Relaxed structures from a DFT study of Ni on Os's site at the I2 stacking fault on (0001) in Os (P63/mmc)

They can include metastable forms and reference structures, such as a clean host or a free molecule. Learned potentials proposed many of the starting structures, and made any amorphous part.

A guest at one site (NiOs143), relaxed in r2SCAN:
144
Lattice="8.2144 -4.7426 0 0 9.4852 0 -1.3691 -0.7904 25.9871" pbc="T T T"
Os 6.845 -3.953 2.117
Os 2.737 -1.581 2.115
Os 5.476 -1.582 2.12
Os 1.368 0.79 2.125
Os 4.106 0.79 2.116
Os 6.844 0.79 2.118
Os -0.001 3.161 2.115
Os 2.737 3.161 2.116
Os 5.475 3.161 2.118
Os 1.368 5.533 2.12
Os 4.106 5.532 2.118
Os -0.001 7.904 2.117
Os 4.106 -2.372 4.28
Os 6.844 -2.372 4.286
Os -0.001 -0.001 4.276
Os 2.738 -0.001 4.277
Os 5.475 -0.001 4.279
Os 1.368 2.371 4.277
Os 4.106 2.371 4.286
Os 6.844 2.371 4.28
Os -0.001 4.742 4.28
Os 2.737 4.742 4.279
Os 5.475 4.742 4.28
Os 1.368 7.113 4.286
Os 6.85 -3.957 6.448
Os 2.74 -1.574 6.447
Os 1.368 0.79 6.444
Os 4.102 0.785 6.449
Os 6.845 0.791 6.447
Os 0.007 3.16 6.447
Os 2.731 3.16 6.449
Os 4.107 5.533 6.447
Os -0.002 7.911 6.448
Os 5.478 -1.582 6.455
Os 5.475 3.161 6.453
Os 1.369 5.535 6.455
Os 4.11 -2.373 8.583
Os 6.856 -2.377 8.595
Os 0.017 0.01 8.595
Os 2.722 0.01 8.596
Os 5.48 0 8.583
Os 1.37 2.352 8.596
Os 4.099 2.367 8.594
Os 6.844 2.37 8.582
Os 0 4.745 8.583
Os 2.74 4.746 8.583
Os 5.475 4.742 8.582
Os 1.37 7.126 8.595
Os 6.823 -3.965 10.749
Os 2.753 -1.59 10.749
Os 5.467 -1.583 10.747
Os 4.118 0.777 10.749
Os 6.842 0.79 10.739
Os 0 3.179 10.749
Os 2.732 3.177 10.749
Os 5.477 3.162 10.745
Os 1.363 5.526 10.747
Os 4.105 5.531 10.739
Os -0.022 7.892 10.749
Ni 1.366 0.789 10.757
Os 5.486 -3.158 13.001
Os 1.372 -0.797 12.994
Os 4.099 -0.781 12.987
Os 6.851 -0.793 13.002
Os -0.004 1.587 12.994
Os 2.749 1.587 12.994
Os 5.475 1.584 13.002
Os 1.374 3.94 12.987
Os 4.11 3.95 13.002
Os 6.864 3.963 12.989
Os 0.009 6.33 13.001
Os 2.738 6.33 13.002
Os 6.85 -2.374 15.148
Os 4.102 2.368 15.149
Os 1.369 7.119 15.148
Os 4.109 -2.371 15.16
Os 0.002 0.001 15.155
Os 2.734 0.001 15.154
Os 5.476 -0.003 15.16
Os 1.368 2.367 15.154
Os 6.842 2.372 15.16
Os 0.001 4.744 15.16
Os 2.735 4.744 15.16
Os 5.475 4.739 15.16
Os 5.477 -3.162 17.299
Os 1.369 -0.789 17.299
Os 4.106 -0.79 17.296
Os 6.846 -0.791 17.299
Os 0.001 1.58 17.299
Os 2.737 1.58 17.299
Os 5.475 1.58 17.298
Os 1.369 3.951 17.296
Os 4.106 3.952 17.298
Os 6.847 3.953 17.296
Os 0 6.325 17.299
Os 2.738 6.324 17.299
Os 4.108 -2.371 19.47
Os 6.846 -2.371 19.466
Os 0.001 0 19.471
Os 2.739 0.001 19.469
Os 5.477 0 19.47
Os 1.37 2.372 19.469
Os 4.108 2.372 19.466
Os 6.846 2.372 19.469
Os 0.001 4.744 19.47
Os 2.739 4.743 19.47
Os 5.477 4.743 19.469
Os 1.37 7.115 19.466
Os 5.478 -3.162 21.63
Os 1.37 -0.79 21.631
Os 4.108 -0.79 21.627
Os 6.847 -0.79 21.629
Os 0.001 1.581 21.631
Os 2.739 1.581 21.632
Os 5.477 1.581 21.629
Os 1.37 3.953 21.627
Os 4.108 3.953 21.629
Os 6.847 3.953 21.628
Os 0.001 6.324 21.63
Os 2.739 6.324 21.629
Os 4.108 -2.371 23.787
Os 6.846 -2.371 23.785
Os 0 0 23.791
Os 2.739 0 23.786
Os 5.476 0 23.787
Os 1.369 2.372 23.786
Os 4.107 2.371 23.785
Os 6.845 2.371 23.786
Os 0 4.743 23.787
Os 2.738 4.743 23.787
Os 5.476 4.742 23.786
Os 1.37 7.114 23.785
Os 5.476 -3.162 25.95
Os 1.369 -0.791 25.946
Os 4.107 -0.791 25.948
Os 6.845 -0.79 25.949
Os 0 1.581 25.946
Os 5.476 1.581 25.949
Os 1.369 3.952 25.948
Os 4.107 3.952 25.949
Os 6.846 3.952 25.945
Os -0.001 6.324 25.95
Os 2.738 6.323 25.949
Os 2.738 1.581 25.95

A guest at one site (NiOs143), relaxed in r2SCAN:
144
Lattice="8.2144 -4.7426 0 0 9.4852 0 -1.3691 -0.7904 25.9871" pbc="T T T"
Os 6.843 -3.952 2.117
Os 2.737 -1.581 2.126
Os 5.476 -1.582 2.12
Os 1.37 0.791 2.115
Os 4.106 0.79 2.119
Os 6.845 0.79 2.118
Os -0.001 3.16 2.126
Os 2.737 3.161 2.119
Os 5.477 3.162 2.127
Os 1.368 5.533 2.12
Os 4.107 5.533 2.118
Os -0.001 7.902 2.117
Os 4.105 -2.371 4.286
Os 6.842 -2.374 4.279
Os 0 0 4.28
Os 2.736 0.004 4.279
Os 5.476 0 4.28
Os 1.372 2.368 4.279
Os 4.108 2.371 4.285
Os 6.849 2.369 4.279
Os -0.001 4.741 4.286
Os 2.738 4.742 4.28
Os 5.477 4.747 4.279
Os 1.365 7.113 4.279
Os 6.862 -3.963 6.433
Os 5.475 -1.578 6.448
Os 1.354 0.782 6.432
Os 4.11 0.79 6.448
Os 6.844 0.789 6.448
Os 2.739 3.164 6.448
Os 1.371 5.531 6.448
Os 4.105 5.532 6.448
Os -0.001 7.924 6.433
Os 2.732 -1.576 6.45
Os 0.001 3.154 6.45
Os 5.484 3.166 6.45
Os 4.107 -2.37 8.585
Os 6.853 -2.383 8.584
Ni 0 0 8.587
Os 2.723 0 8.585
Os 5.477 0.001 8.584
Os 1.362 2.358 8.585
Os 4.11 2.373 8.584
Os 6.854 2.386 8.585
Os 0.001 4.742 8.585
Os 2.739 4.743 8.584
Os 5.493 4.743 8.585
Os 1.363 7.126 8.584
Os 2.726 -1.581 10.735
Os 5.475 -1.59 10.743
Os 4.099 0.792 10.743
Os 6.847 0.792 10.744
Os -0.006 3.152 10.735
Os 2.736 3.154 10.743
Os 5.475 3.161 10.734
Os 1.361 5.537 10.743
Os 4.109 5.533 10.744
Os 6.835 -3.948 10.764
Os 1.377 0.795 10.765
Os -0.002 7.893 10.764
Os 5.491 -3.171 12.974
Os 1.367 -0.783 13
Os 4.119 -0.789 13
Os 6.847 -0.778 12.999
Os 0.005 1.575 13
Os 2.722 1.572 12.974
Os 5.476 1.575 12.997
Os 1.376 3.962 13
Os 4.103 3.955 12.997
Os 6.855 3.958 13.003
Os -0.001 6.34 12.974
Os 2.75 6.319 12.999
Os 4.104 -2.371 15.162
Os 6.843 -2.371 15.16
Os -0.001 -0.001 15.164
Os 2.738 0 15.159
Os 5.476 0 15.154
Os 1.369 2.371 15.159
Os 4.108 2.372 15.163
Os 6.845 2.37 15.159
Os -0.001 4.739 15.162
Os 2.737 4.742 15.154
Os 5.475 4.743 15.159
Os 1.368 7.111 15.16
Os 5.476 -3.161 17.298
Os 1.369 -0.792 17.3
Os 4.107 -0.792 17.303
Os 6.846 -0.791 17.302
Os -0.001 1.582 17.3
Os 2.739 1.581 17.298
Os 5.475 1.581 17.3
Os 1.368 3.952 17.303
Os 4.107 3.951 17.3
Os 6.844 3.951 17.303
Os 0 6.322 17.298
Os 2.738 6.324 17.302
Os 4.108 -2.371 19.471
Os 6.847 -2.371 19.472
Os 0 0 19.468
Os 2.738 0.001 19.469
Os 5.477 0.001 19.465
Os 1.37 2.371 19.469
Os 4.108 2.372 19.472
Os 6.845 2.372 19.469
Os 0 4.743 19.471
Os 2.739 4.743 19.465
Os 5.477 4.742 19.469
Os 1.37 7.115 19.472
Os 5.477 -3.162 21.629
Os 1.369 -0.789 21.631
Os 4.108 -0.79 21.632
Os 6.846 -0.79 21.632
Os 0.001 1.581 21.631
Os 2.739 1.581 21.63
Os 5.477 1.581 21.631
Os 1.37 3.953 21.632
Os 4.108 3.953 21.631
Os 6.847 3.953 21.639
Os 0.001 6.324 21.629
Os 2.739 6.324 21.632
Os 4.107 -2.371 23.789
Os 6.845 -2.371 23.79
Os 0.001 0.001 23.784
Os 2.738 0 23.788
Os 5.476 0 23.786
Os 1.369 2.371 23.788
Os 4.107 2.371 23.791
Os 6.845 2.37 23.786
Os 0 4.742 23.789
Os 2.738 4.742 23.786
Os 5.475 4.743 23.786
Os 1.369 7.114 23.79
Os 5.476 -3.162 25.945
Os 1.369 -0.79 25.946
Os 0 1.58 25.946
Os 2.738 1.581 25.95
Os 5.476 1.581 25.946
Os 4.108 3.952 25.946
Os 0 6.323 25.945
Os 4.107 -0.79 25.95
Os 6.845 -0.791 25.951
Os 1.369 3.952 25.95
Os 6.846 3.952 25.954
Os 2.738 6.324 25.951

A guest at one site (NiOs143), relaxed in r2SCAN:
144
Lattice="8.2144 -4.7426 0 0 9.4852 0 -1.3691 -0.7904 25.9871" pbc="T T T"
Os 6.846 -3.957 2.122
Os 2.74 -1.577 2.122
Os 5.477 -1.582 2.125
Os 1.368 0.79 2.117
Os 4.105 0.786 2.122
Os 6.845 0.79 2.118
Os 0.004 3.162 2.122
Os 2.733 3.162 2.122
Os 5.474 3.16 2.124
Os 1.368 5.535 2.125
Os 4.106 5.533 2.118
Os -0.004 7.908 2.122
Os 4.109 -2.374 4.278
Os 6.85 -2.375 4.283
Os 0.016 0.009 4.272
Os 2.721 0.009 4.271
Os 5.479 -0.001 4.279
Os 1.369 2.352 4.271
Os 4.102 2.368 4.283
Os 6.842 2.369 4.278
Os -0.001 4.745 4.278
Os 2.739 4.745 4.279
Os 5.472 4.741 4.278
Os 1.368 7.12 4.283
Os 6.854 -3.953 6.445
Os 2.737 -1.575 6.445
Os 5.476 -1.581 6.445
Ni 1.371 0.792 6.438
Os 4.1 0.79 6.445
Os 6.846 0.791 6.442
Os 0.005 3.158 6.445
Os 2.734 3.156 6.445
Os 5.477 3.162 6.445
Os 1.369 5.533 6.445
Os 4.108 5.533 6.442
Os 0.003 7.912 6.445
Os 4.112 -2.374 8.582
Os 6.85 -2.372 8.576
Os 0.024 0.014 8.586
Os 2.715 0.015 8.586
Os 5.482 -0.001 8.582
Os 1.371 2.344 8.586
Os 4.105 2.37 8.575
Os 6.843 2.368 8.582
Os 0 4.748 8.582
Os 2.74 4.748 8.582
Os 5.472 4.742 8.582
Os 1.371 7.119 8.576
Os 6.846 -3.971 10.737
Os 2.747 -1.571 10.739
Os 5.465 -1.579 10.738
Os 4.1 0.772 10.736
Os 6.84 0.787 10.743
Os 0.013 3.164 10.739
Os 2.718 3.165 10.736
Os 5.48 3.164 10.74
Os 1.365 5.522 10.738
Os 4.102 5.53 10.743
Os -0.016 7.914 10.737
Os 1.363 0.787 10.753
Os 5.488 -3.157 12.998
Os 1.374 -0.801 13
Os 4.109 -0.788 12.995
Os 6.851 -0.796 12.997
Os -0.006 1.591 13
Os 2.753 1.589 13.001
Os 5.474 1.587 12.997
Os 4.111 3.947 12.997
Os 1.372 3.952 12.995
Os 6.848 3.954 12.995
Os 0.01 6.331 12.998
Os 2.736 6.331 12.997
Os 4.107 -2.373 15.16
Os 6.844 -2.372 15.16
Os -0.001 -0.001 15.16
Os 2.737 -0.001 15.158
Os 5.475 -0.001 15.16
Os 1.368 2.371 15.158
Os 4.107 2.371 15.161
Os 6.844 2.37 15.159
Os -0.001 4.743 15.16
Os 2.737 4.743 15.16
Os 5.475 4.742 15.159
Os 1.368 7.113 15.16
Os 5.476 -3.163 17.301
Os 1.368 -0.79 17.301
Os 4.107 -0.791 17.299
Os 6.845 -0.79 17.301
Os 0 1.58 17.301
Os 2.737 1.58 17.301
Os 5.476 1.58 17.301
Os 1.369 3.952 17.299
Os 4.106 3.952 17.301
Os 6.845 3.952 17.299
Os -0.001 6.324 17.301
Os 2.738 6.323 17.301
Os 4.108 -2.371 19.472
Os 6.846 -2.371 19.47
Os 0 0 19.476
Os 2.739 0 19.471
Os 5.477 0 19.471
Os 1.37 2.372 19.471
Os 4.108 2.372 19.471
Os 6.845 2.372 19.471
Os 0.001 4.743 19.472
Os 2.738 4.743 19.471
Os 5.477 4.742 19.471
Os 1.37 7.115 19.47
Os 5.477 -3.161 21.633
Os 1.37 -0.79 21.631
Os 4.108 -0.79 21.633
Os 6.847 -0.79 21.633
Os 0.001 1.582 21.631
Os 2.739 1.581 21.633
Os 5.477 1.581 21.633
Os 1.37 3.953 21.633
Os 4.108 3.952 21.633
Os 6.846 3.953 21.631
Os 0.001 6.324 21.633
Os 2.739 6.324 21.633
Os 4.108 -2.371 23.79
Os 6.846 -2.371 23.786
Os 0 0 23.793
Os 2.738 0 23.787
Os 5.476 0 23.789
Os 1.369 2.372 23.787
Os 4.107 2.371 23.789
Os 6.845 2.372 23.787
Os 0 4.743 23.79
Os 2.738 4.743 23.789
Os 5.476 4.742 23.787
Os 1.37 7.114 23.786
Os 1.371 -0.791 25.949
Os 0 1.582 25.949
Os 6.844 3.951 25.948
Os 5.477 -3.162 25.954
Os 4.106 -0.791 25.952
Os 6.846 -0.791 25.952
Os 2.737 1.58 25.954
Os 5.477 1.581 25.952
Os 1.369 3.952 25.952
Os 4.108 3.952 25.952
Os 0 6.325 25.954
Os 2.738 6.324 25.952

A guest at one site (NiOs143), relaxed in r2SCAN:
144
Lattice="8.2144 -4.7426 0 0 9.4852 0 -1.3691 -0.7904 25.9871" pbc="T T T"
Os 6.855 -3.953 2.116
Os 2.733 -1.573 2.116
Os 5.475 -1.581 2.115
Ni 1.368 0.79 2.118
Os 4.096 0.79 2.116
Os 6.844 0.79 2.116
Os 0.005 3.153 2.116
Os 2.732 3.152 2.116
Os 5.476 3.161 2.115
Os 1.368 5.532 2.115
Os 4.106 5.532 2.116
Os 0.004 7.913 2.116
Os 4.108 -2.373 4.273
Os 6.85 -2.375 4.267
Os 0.015 0.009 4.283
Os 2.722 0.009 4.283
Os 5.478 -0.001 4.273
Os 1.369 2.353 4.283
Os 4.101 2.368 4.267
Os 6.843 2.369 4.273
Os -0.001 4.745 4.273
Os 2.739 4.745 4.273
Os 5.473 4.742 4.273
Os 1.369 7.12 4.267
Os 6.847 -3.955 6.44
Os 2.741 -1.578 6.44
Os 5.479 -1.582 6.435
Os 1.369 0.79 6.442
Os 4.106 0.787 6.44
Os 6.846 0.791 6.441
Os 0.004 3.162 6.44
Os 2.735 3.162 6.44
Os 5.475 3.161 6.435
Os 1.369 5.536 6.435
Os 4.108 5.533 6.441
Os -0.002 7.907 6.44
Os 4.108 -2.371 8.58
Os 6.846 -2.371 8.577
Os -0.001 0 8.584
Os 2.74 0 8.584
Os 5.477 0.001 8.58
Os 1.37 2.374 8.584
Os 4.108 2.372 8.576
Os 6.847 2.372 8.58
Os 0.001 4.743 8.58
Os 2.739 4.743 8.58
Os 5.478 4.743 8.58
Os 1.37 7.114 8.577
Os 6.842 -3.957 10.747
Os 2.736 -1.582 10.747
Os 5.473 -1.583 10.741
Os 1.364 0.788 10.74
Os 4.104 0.787 10.746
Os 6.841 0.787 10.743
Os -0.002 3.161 10.747
Os 2.734 3.161 10.746
Os 5.472 3.159 10.743
Os 1.366 5.531 10.741
Os 4.102 5.531 10.743
Os -0.006 7.904 10.747
Os 5.482 -3.161 13
Os 1.375 -0.791 12.999
Os 4.11 -0.787 12.998
Os 6.851 -0.789 12.999
Os 0.002 1.586 12.999
Os 2.742 1.583 13.001
Os 5.48 1.583 12.999
Os 1.373 3.953 12.998
Os 4.111 3.954 12.999
Os 6.848 3.954 12.997
Os 0.003 6.328 13
Os 2.742 6.327 12.999
Os 4.107 -2.372 15.162
Os 6.845 -2.372 15.161
Os -0.001 -0.001 15.166
Os 2.737 0 15.162
Os 5.475 -0.001 15.162
Os 1.368 2.371 15.162
Os 4.106 2.371 15.162
Os 6.844 2.371 15.162
Os -0.001 4.742 15.162
Os 2.737 4.742 15.162
Os 5.475 4.742 15.162
Os 1.368 7.114 15.161
Os 5.475 -3.162 17.305
Os 1.369 -0.79 17.301
Os 4.107 -0.791 17.304
Os 6.845 -0.79 17.304
Os 0 1.581 17.301
Os 2.738 1.581 17.304
Os 5.476 1.58 17.303
Os 1.369 3.952 17.304
Os 4.107 3.952 17.303
Os 6.845 3.952 17.301
Os -0.001 6.323 17.305
Os 2.738 6.323 17.304
Os 4.108 -2.371 19.475
Os 6.846 -2.371 19.47
Os 0 0 19.479
Os 2.739 0 19.47
Os 5.477 0 19.474
Os 1.369 2.372 19.47
Os 4.108 2.372 19.474
Os 6.845 2.372 19.47
Os 0.001 4.743 19.475
Os 2.739 4.743 19.474
Os 5.477 4.742 19.47
Os 1.37 7.115 19.47
Os 5.478 -3.162 21.64
Os 1.371 -0.79 21.632
Os 4.108 -0.79 21.635
Os 6.846 -0.79 21.635
Os 0.001 1.583 21.632
Os 2.738 1.581 21.64
Os 5.478 1.581 21.635
Os 1.37 3.952 21.635
Os 4.108 3.953 21.635
Os 6.845 3.952 21.632
Os 0.001 6.325 21.64
Os 2.738 6.324 21.635
Os 4.109 -2.372 23.796
Os 6.85 -2.37 23.791
Os 0 0 23.789
Os 2.737 -0.005 23.791
Os 5.476 0 23.791
Os 1.365 2.373 23.791
Os 4.106 2.371 23.795
Os 6.842 2.375 23.791
Os 0 4.744 23.796
Os 2.738 4.743 23.791
Os 5.478 4.738 23.791
Os 1.372 7.117 23.791
Os -1.353 -0.781 25.94
Os 1.353 -0.78 25.94
Os 0 1.562 25.94
Os 5.482 -3.165 25.955
Os 4.11 -0.791 25.951
Os 6.845 -0.788 25.95
Os 2.732 1.577 25.955
Os 5.474 1.579 25.95
Os 1.37 3.955 25.951
Os 4.104 3.952 25.95
Os 0 6.33 25.955
Os 2.74 6.322 25.95

A guest at one site (NiOs143), relaxed in r2SCAN:
144
Lattice="8.2144 -4.7426 0 0 9.4852 0 -1.3691 -0.7904 25.9871" pbc="T T T"
Os 6.862 -3.963 2.12
Os 2.732 -1.578 2.107
Os 5.473 -1.58 2.113
Os 1.351 0.78 2.12
Os 4.11 0.791 2.113
Os 6.844 0.786 2.113
Os 0 3.155 2.107
Os 2.74 3.163 2.113
Os 5.481 3.164 2.108
Os 1.369 5.529 2.113
Os 4.103 5.534 2.113
Os -0.001 7.924 2.12
Os 4.105 -2.371 4.267
Os 6.841 -2.376 4.271
Os 0 0 4.273
Os 2.736 0.005 4.27
Os 5.476 0 4.271
Os 1.372 2.367 4.27
Os 4.108 2.372 4.268
Os 6.85 2.37 4.271
Os -0.001 4.741 4.267
Os 2.738 4.742 4.271
Os 5.477 4.748 4.271
Os 1.363 7.113 4.271
Os 6.845 -3.952 6.443
Os 2.738 -1.58 6.436
Os 5.477 -1.581 6.44
Os 1.37 0.791 6.443
Os 4.107 0.79 6.44
Os 6.846 0.791 6.441
Os 0 3.162 6.436
Os 2.738 3.162 6.44
Os 5.477 3.162 6.437
Os 1.37 5.534 6.44
Os 4.108 5.533 6.441
Os 0 7.904 6.443
Os 4.108 -2.37 8.582
Os 6.846 -2.372 8.585
Os 0.001 0.001 8.578
Os 2.739 0.001 8.584
Os 5.478 0.001 8.582
Os 1.371 2.371 8.584
Os 4.108 2.372 8.582
Os 6.847 2.372 8.585
Os 0.001 4.743 8.582
Os 2.739 4.743 8.582
Os 5.478 4.744 8.585
Os 1.369 7.114 8.585
Os 6.841 -3.954 10.746
Os 2.734 -1.584 10.743
Os 5.473 -1.583 10.744
Os 1.366 0.789 10.748
Os 4.103 0.788 10.744
Os 6.841 0.789 10.744
Os -0.004 3.159 10.743
Os 2.734 3.16 10.744
Os 5.47 3.158 10.742
Os 1.366 5.531 10.744
Os 4.104 5.53 10.744
Os -0.004 7.901 10.746
Os 5.48 -3.161 13
Os 1.373 -0.786 13
Os 4.112 -0.787 13.001
Os 6.849 -0.787 13.002
Os 0.006 1.582 13
Os 2.74 1.582 13.001
Os 5.481 1.582 13.001
Os 1.374 3.955 13.001
Os 4.11 3.956 13.001
Os 6.85 3.955 13.007
Os 0.002 6.326 13
Os 2.743 6.325 13.002
Os 4.106 -2.372 15.164
Os 6.844 -2.371 15.164
Os -0.001 0 15.161
Os 2.737 -0.001 15.163
Os 5.475 -0.001 15.163
Os 1.368 2.371 15.163
Os 4.107 2.371 15.165
Os 6.844 2.37 15.161
Os -0.001 4.742 15.164
Os 2.737 4.742 15.163
Os 5.475 4.742 15.161
Os 1.368 7.113 15.164
Os 5.476 -3.162 17.302
Os 1.369 -0.79 17.302
Os 4.107 -0.791 17.305
Os 6.845 -0.791 17.306
Os 0 1.58 17.302
Os 2.739 1.581 17.305
Os 5.476 1.58 17.302
Os 1.369 3.952 17.305
Os 4.107 3.952 17.302
Os 6.845 3.952 17.308
Os 0 6.323 17.302
Os 2.737 6.324 17.306
Os 4.108 -2.371 19.476
Os 6.846 -2.372 19.48
Os 0.002 0.001 19.471
Os 2.738 0.001 19.475
Os 5.477 0.001 19.475
Os 1.37 2.371 19.475
Os 4.109 2.372 19.48
Os 6.846 2.37 19.471
Os 0 4.743 19.476
Os 2.74 4.743 19.475
Os 5.475 4.744 19.471
Os 1.369 7.115 19.48
Os 5.475 -3.165 21.636
Os 1.368 -0.786 21.636
Os 4.108 -0.79 21.634
Os 6.846 -0.792 21.64
Os 0.003 1.577 21.636
Os 2.741 1.582 21.64
Os 5.482 1.581 21.637
Os 1.37 3.953 21.634
Os 4.11 3.957 21.637
Os 6.847 3.953 21.632
Os -0.004 6.324 21.636
Os 2.737 6.325 21.64
Os 4.105 -2.369 23.789
Os 6.845 -2.378 23.795
Os -0.016 -0.009 23.782
Os 2.742 0.001 23.789
Os 5.475 -0.003 23.789
Os 1.372 2.374 23.789
Os 4.113 2.374 23.795
Os 6.845 2.391 23.782
Os 0.001 4.739 23.789
Os 2.735 4.743 23.789
Os 5.493 4.732 23.782
Os 1.363 7.117 23.795
Os 5.479 -3.168 25.947
Os 1.361 -0.79 25.947
Os 4.107 -0.79 25.947
Os 6.845 -0.791 25.947
Os -0.003 1.573 25.947
Os 2.738 1.581 25.947
Os 5.481 1.587 25.947
Os 1.369 3.952 25.947
Os 4.115 3.953 25.947
Ni 6.845 3.952 25.945
Os -0.004 6.329 25.947
Os 2.738 6.324 25.947
